Relaxed crystal structures

LiCd4As3 (Imm2), relaxed in r2SCAN:
{"group": "Imm2", "cell": {"a": 4.438, "b": 13.628, "c": 6.463}, "sites": [["Li", "2b", 0, 0.5, 0.75], ["Cd", "4d", 0, 0.1665, 0.2626], ["Cd", "4d", 0, 0.1442, 0.7725], ["As", "2a", 0, 0, 0.0458], ["As", "4d", 0, 0.3275, 1.0154]]}

LiCd4As3 (Cm), relaxed in r2SCAN:
{"group": "Cm", "cell": {"a": 14.863, "b": 4.459, "c": 6.401, "beta": 115.29}, "sites": [["Li", "2a", 0.5, 0, 0.75], ["Cd", "2a", 0.1751, 0, 0.9446], ["Cd", "2a", 0.4863, 0, 0.2308], ["Cd", "2a", 0.8339, 0, 0.58], ["Cd", "2a", 0.1612, 0, 0.421], ["As", "2a", 0.0002, 0, -0.0046], ["As", "2a", 0.3348, 0, 0.3506], ["As", "2a", 0.6616, 0, 0.6681]]}

KCd4P3 (P4/mmm), relaxed in r2SCAN:
{"group": "P4/mmm", "cell": {"a": 4.398, "c": 10.326}, "sites": [["K", "1a", 0, 0, 0], ["Cd", "4i", 0, 0.5, 0.3326], ["P", "1b", 0, 0, 0.5], ["P", "2h", 0.5, 0.5, 0.1944]]}

KCd4P3 (Amm2), relaxed in r2SCAN:
{"group": "Amm2", "cell": {"a": 4.412, "b": 4.458, "c": 20.934}, "sites": [["K", "2a", 0, 0, 0.019], ["Cd", "2a", 0, 0, 0.6707], ["Cd", "2a", 0, 0, 0.8331], ["Cd", "2b", 0.5, 0, 0.1713], ["Cd", "2b", 0.5, 0, 0.3373], ["P", "2a", 0, 0, 0.2514], ["P", "2b", 0.5, 0, 0.6024], ["P", "2b", 0.5, 0, 0.8995]]}

KCd4P3 (Cmcm), relaxed in r2SCAN:
{"group": "Cmcm", "cell": {"a": 4.453, "b": 20.992, "c": 8.794}, "sites": [["K", "4c", 0, 0.7696, 0.25], ["Cd", "4c", 0, 0.5912, 0.25], ["Cd", "4c", 0, 0.4279, 0.25], ["Cd", "8f", 0, 0.0829, 0.4986], ["P", "4c", 0, 0.004, 0.25], ["P", "8f", 0, 0.6485, 0.5107]]}

KZn4As3 (Cmcm), relaxed in r2SCAN:
{"group": "Cmcm", "cell": {"a": 4.161, "b": 20.982, "c": 8.286}, "sites": [["K", "4c", 0, 0.7696, 0.25], ["Zn", "4c", 0, 0.5824, 0.25], ["Zn", "4c", 0, 0.4263, 0.25], ["Zn", "8f", 0, 0.0785, 0.4988], ["As", "4c", 0, 0.002, 0.25], ["As", "8f", 0, 0.6432, 0.5051]]}
